Relaxed crystal structures

AlCl3 (R-3c), relaxed in r2SCAN:
{"group": "R-3c", "cell": {"a": 5.941, "c": 15.995}, "sites": [["Al", "6b", 0, 0, 0], ["Cl", "18e", 0.6474, 0, 0.25]]}

AlCl3 (Fddd), relaxed in r2SCAN:
{"group": "Fddd", "origin": 2, "cell": {"a": 7.073, "b": 9.809, "c": 20.628}, "sites": [["Al", "16g", 0.125, 0.125, 0.7087], ["Cl", "16e", 0.8458, 0.125, 0.125], ["Cl", "32h", 0.6315, 0.3623, 0.0348]]}

AlCl3 (I4132), relaxed in r2SCAN:
{"group": "I4_132", "cell": {"a": 9.724}, "sites": [["Al", "8a", 0.125, 0.125, 0.125], ["Cl", "24g", 0.125, 0.1145, 0.3645]]}

BF3 (Pm-3m), relaxed in r2SCAN:
{"group": "Pm-3m", "cell": {"a": 3.212}, "sites": [["B", "1a", 0, 0, 0], ["F", "3d", 0.5, 0, 0]]}
